Relaxed surfaces of Bi2Fe4O9 (Pbam)

Miller indices refer to the conventional cell with roughly a = 8.0 Å, b = 8.4 Å, c = 6.0 Å. A slab's termination, or an adsorbate's site, needn't be the most stable one. Unless it was free, the lattice is the bulk crystal's, which may come from another functional.

A (010) slab (16 Bi, 32 Fe and 72 O atoms), relaxed in r2SCAN+U:
120
Lattice="10.0488 0 0 -2.7976 9.6515 0 0 0 32.646" pbc="T T F"
Bi 8.784 1.568 7.046
Bi 2.362 6.395 7.046
O 2.093 4.408 7.303
O 5.718 9.233 7.303
O 0.433 1.804 8.158
O 4.059 6.63 8.16
Fe 1.051 3.52 8.549
Fe 4.677 8.346 8.55
O 7.644 2.16 8.754
O -0.533 4.572 8.776
O 1.22 6.986 8.754
O 3.092 9.398 8.776
Fe 6.004 1.487 9.693
Fe 7.904 3.938 9.691
Fe -0.419 6.313 9.693
Fe 1.48 8.763 9.692
O 4.146 1.044 10.126
O 7.772 5.869 10.127
O 1.981 3.444 10.164
O 6.048 3.414 10.233
O -0.375 8.239 10.234
O 5.607 8.27 10.165
Fe 2.9 2.111 11.024
Fe 6.526 6.937 11.024
Bi 9.068 0.98 11.053
Bi 2.645 5.806 11.053
O 6.917 0.926 11.349
O 8.737 3.203 11.296
O 0.494 5.752 11.349
O 2.313 8.028 11.296
O 1.877 0.861 12.073
O 5.502 5.687 12.072
O 3.877 3.204 12.231
O 7.503 8.029 12.231
Bi 5.955 3.608 12.363
Fe -0.265 4.342 12.448
Bi -0.468 8.433 12.364
Fe 3.361 9.168 12.448
O 1.144 3.345 13.108
O 4.769 8.171 13.108
O 9.274 0.928 13.189
O 2.851 5.754 13.189
O 5.162 0.228 13.804
Fe 1.111 1.517 13.83
O -1.261 5.055 13.804
Fe 4.736 6.343 13.83
Fe 2.913 3.804 13.874
Fe 6.539 8.629 13.874
O 4.787 4.393 14.462
O -1.636 9.219 14.462
O 2.834 2.001 14.667
O 6.459 6.826 14.667
Fe 4.262 0.958 15.221
Fe 7.888 5.784 15.221
Bi 8.147 1.772 15.322
Bi 1.723 6.598 15.322
O 0.183 2.06 15.577
O 2.139 4.537 15.613
O 3.808 6.886 15.577
O 5.764 9.363 15.613
O 5.272 2.143 16.341
O 7.081 4.431 16.306
O -1.152 6.97 16.342
O 0.657 9.257 16.306
Bi 4.973 4.24 16.596
Bi -1.451 9.066 16.597
Fe 1.063 3.363 16.687
Fe 4.688 8.189 16.687
O -0.335 4.449 17.253
O 3.29 9.274 17.253
O 7.936 1.919 17.451
O 1.512 6.745 17.451
Fe 7.988 3.882 18.024
Fe 1.564 8.708 18.024
Fe 6.052 1.425 18.074
O 2.024 2.687 18.088
Fe -0.372 6.251 18.074
O 5.651 7.514 18.088
O 6.093 3.402 18.721
O -0.331 8.228 18.721
O 4.324 0.866 18.815
O 7.949 5.692 18.815
Fe 2.97 1.941 19.463
Fe 6.595 6.767 19.463
Bi 9.019 1.001 19.555
Bi 2.595 5.827 19.556
O 8.833 3.097 19.683
O 2.409 7.923 19.684
O 6.906 0.881 19.855
O 0.482 5.707 19.856
O 1.822 0.847 20.561
O 3.733 3.259 20.61
O 5.447 5.674 20.561
O 7.359 8.086 20.61
Bi 6.006 3.58 20.866
Fe -0.448 4.36 20.881
Bi -0.418 8.405 20.867
Fe 3.177 9.187 20.881
O 4.412 0.017 21.731
O 9.238 0.964 21.685
O 8.037 4.841 21.731
O 2.814 5.789 21.685
O 0.925 3.457 21.776
O 4.55 8.283 21.776
Fe 1.025 1.545 22.207
Fe 2.831 3.858 22.205
Fe 4.65 6.371 22.207
Fe 6.456 8.684 22.205
O 2.662 2.138 23.134
O 4.49 4.588 23.126
O 6.287 6.964 23.133
O -1.935 9.415 23.127
Fe 4.106 0.901 23.352
Fe 7.731 5.727 23.351
O 5.596 1.961 23.721
O -0.827 6.787 23.719
O 7.184 4.475 24.598
O 0.76 9.3 24.599
Bi 5.351 3.656 24.841
Bi -1.073 8.481 24.841

A (100) slab (16 Bi, 32 Fe and 72 O atoms), relaxed in r2SCAN+U:
120
Lattice="8.4624 0 0 0 12.0719 0 0 0 31.6475" pbc="T T F"
Bi 5.453 0 7.276
Bi 5.453 6.036 7.276
O 3.754 0 8.436
O 3.754 6.036 8.436
O 6.114 1.433 8.571
O 6.114 4.603 8.571
O 6.114 7.469 8.571
O 6.114 10.639 8.571
O 3.534 3.018 8.688
O 3.534 9.054 8.688
Fe 6.686 3.018 9.347
Fe 6.686 9.054 9.347
Fe 4.054 1.543 9.686
Fe 4.054 4.493 9.686
Fe 4.054 7.579 9.686
Fe 4.054 10.529 9.686
O 8.315 3.018 10.064
O 8.315 9.054 10.064
O 5.262 3.018 10.721
O 5.262 9.054 10.721
O 4.818 0 10.929
O 2.529 1.503 10.905
O 2.529 4.533 10.905
O 4.818 6.036 10.929
O 2.529 7.539 10.905
O 2.529 10.569 10.905
Fe 1.386 3.018 11.036
Fe 1.386 9.054 11.036
Bi 6.965 0 11.25
Bi 6.965 6.036 11.25
Bi 2.787 0 12.384
Bi 2.787 6.036 12.384
O 0.616 0 12.622
Fe 5.634 3.018 12.588
O 0.616 6.036 12.622
Fe 5.634 9.054 12.588
O 6.729 1.469 12.789
O 0.839 3.018 12.806
O 6.729 4.567 12.789
O 6.729 7.505 12.789
O 0.839 9.054 12.806
O 6.729 10.603 12.789
O 4.195 3.018 13.695
O 4.195 9.054 13.695
Fe 0.019 1.561 13.831
Fe 0.019 4.475 13.831
Fe 0.019 7.597 13.831
Fe 0.019 10.511 13.831
O 1.774 1.446 14.88
O 7.72 3.018 14.938
O 1.774 4.59 14.88
O 1.774 7.482 14.88
O 7.72 9.054 14.938
O 1.774 10.626 14.88
O 7.9 0 15.025
Fe 2.864 3.018 14.959
O 7.9 6.036 15.025
Fe 2.864 9.054 14.959
Bi 5.741 0 15.246
Bi 5.741 6.036 15.246
Bi 1.51 0 16.401
Bi 1.51 6.036 16.401
O 3.669 0 16.622
O 3.669 6.036 16.622
O 3.489 3.018 16.709
Fe 7.095 3.018 16.688
O 3.489 9.054 16.709
Fe 7.095 9.054 16.688
O 6.006 1.446 16.767
O 6.006 4.59 16.767
O 6.006 7.482 16.767
O 6.006 10.626 16.767
Fe 4.25 1.561 17.816
Fe 4.25 4.475 17.816
Fe 4.25 7.597 17.816
Fe 4.25 10.511 17.816
O 8.427 3.018 17.952
O 8.427 9.054 17.952
O 5.07 3.018 18.842
O 5.07 9.054 18.842
O 2.498 1.469 18.859
O 2.498 4.567 18.859
O 2.498 7.505 18.859
O 2.498 10.603 18.859
O 4.847 0 19.025
O 4.847 6.036 19.025
Fe 1.403 3.018 19.059
Fe 1.403 9.054 19.059
Bi 7.018 0 19.264
Bi 7.018 6.036 19.264
Bi 2.734 0 20.398
Bi 2.734 6.036 20.398
Fe 5.618 3.018 20.612
Fe 5.618 9.054 20.612
O 0.586 0 20.718
O 6.76 1.503 20.742
O 6.76 4.533 20.742
O 0.586 6.036 20.718
O 6.76 7.539 20.742
O 6.76 10.569 20.742
O 1.031 3.018 20.927
O 1.031 9.054 20.927
O 4.084 3.018 21.583
O 4.084 9.054 21.583
Fe 8.285 1.543 21.962
Fe 8.285 4.493 21.962
Fe 8.285 7.579 21.962
Fe 8.285 10.529 21.962
Fe 2.455 3.018 22.3
Fe 2.455 9.054 22.3
O 7.765 3.018 22.96
O 7.765 9.054 22.96
O 1.883 1.433 23.076
O 1.883 4.603 23.076
O 1.883 7.469 23.076
O 1.883 10.639 23.076
O 7.985 0 23.212
O 7.985 6.036 23.212
Bi 1.222 0 24.372
Bi 1.222 6.036 24.372

A (110) slab (16 Bi, 32 Fe and 72 O atoms), relaxed in r2SCAN+U with the first 52 atoms held:
120
Lattice="12.0719 0 0 -6.0359 11.6686 0 0 0 25.4799" pbc="T T F"
O -4.588 9.453 10.518
O -1.448 9.453 10.518
O 1.448 9.453 10.518
O 4.588 9.453 10.518
Bi 0 8.21 11.439
Bi 6.036 8.21 11.439
Fe -3.018 10.155 11.366
Fe 3.018 10.155 11.366
O 3.018 0.308 11.457
O 9.054 0.308 11.457
Bi 0 4.07 11.486
Bi 6.036 4.07 11.486
O -3.018 6.126 11.474
O 3.018 6.126 11.474
Fe 3.018 2.127 11.557
Fe 9.054 2.127 11.557
O -1.467 2.833 12.423
O 1.467 2.833 12.423
O 4.569 2.833 12.423
O 7.503 2.833 12.423
O -3.018 9.383 13.056
O 3.018 9.383 13.056
O 0 9.607 13.109
O 6.036 9.607 13.109
Fe -3.018 6.32 13.286
Fe 3.018 6.32 13.286
Bi 0 0.38 13.54
Bi 6.036 0.38 13.54
O 0 4.635 13.904
O 6.036 4.635 13.904
O -1.467 7.222 13.946
O 1.467 7.222 13.946
O 4.569 7.222 13.946
O 7.503 7.222 13.946
O 3.018 4.682 14.153
O 9.054 4.682 14.153
Fe -1.564 3.368 14.37
Fe 1.564 3.368 14.37
Fe 4.471 3.368 14.37
Fe 7.6 3.368 14.37
Fe -4.471 9.194 14.379
Fe -1.564 9.194 14.379
Fe 1.564 9.194 14.379
Fe 4.471 9.194 14.379
O 3.018 2.057 14.628
O 9.054 2.057 14.628
O 0 2.121 14.849
O 6.036 2.121 14.849
O -4.588 11.194 14.829
O -1.448 11.194 14.829
O 1.448 11.194 14.829
O 4.588 11.194 14.829
O 3.017 2.41 7.303
O 9.053 2.41 7.303
O 0 3.45 7.45
O 6.036 3.45 7.45
Bi 0 5.642 7.63
Bi 6.036 5.642 7.63
Fe 3.017 0.454 7.723
Fe 9.053 0.454 7.723
O -3.018 10.189 7.924
O 3.018 10.189 7.924
O 0 10.18 8.259
O 6.036 10.18 8.259
O 4.596 0.907 8.55
O 10.632 0.907 8.55
Fe 1.545 2.922 8.536
Fe 4.49 2.923 8.535
Fe 7.581 2.922 8.536
Fe 10.526 2.923 8.535
O 1.44 0.907 8.553
O 7.476 0.907 8.553
Fe -4.503 9.016 8.583
Fe -1.533 9.016 8.583
Fe 1.533 9.016 8.583
Fe 4.503 9.016 8.583
O -3.018 7.684 8.712
O 0 7.701 8.75
O 3.018 7.684 8.712
O 6.036 7.701 8.75
O -1.518 5.049 8.943
O 1.516 5.049 8.945
O 4.518 5.049 8.943
O 7.551 5.049 8.945
Fe -3.018 6.006 9.619
Fe 3.018 6.006 9.619
Bi -0.001 0.132 9.797
Bi 6.035 0.132 9.797
O 3.018 2.964 9.915
O 9.054 2.964 9.915
O -0.002 2.596 9.961
O 6.034 2.596 9.961
Bi 0.044 6.393 15.32
Bi 6.08 6.393 15.32
Fe 3.071 0.414 15.507
Fe 9.107 0.414 15.507
O 0.022 8.772 15.638
O 6.057 8.772 15.638
O -3.007 9.117 15.697
O 3.029 9.117 15.697
O 1.382 3.788 16.304
O 7.417 3.789 16.304
O -1.486 3.907 16.374
O 4.55 3.907 16.374
Fe 2.886 4.8 16.388
Fe 8.922 4.8 16.388
O 2.373 6.466 16.701
O 8.41 6.467 16.701
Bi -0.417 2.225 17.047
Bi 5.619 2.225 17.047
O 3.899 1.027 17.067
O 9.935 1.026 17.067
Fe -3.158 8.154 17.323
Fe 2.877 8.153 17.323
Bi -0.207 9.681 17.589
Bi 5.829 9.681 17.589
O -1.455 8.135 18.053
O 4.581 8.134 18.053
O -4.52 8.895 18.31
O 1.516 8.895 18.31
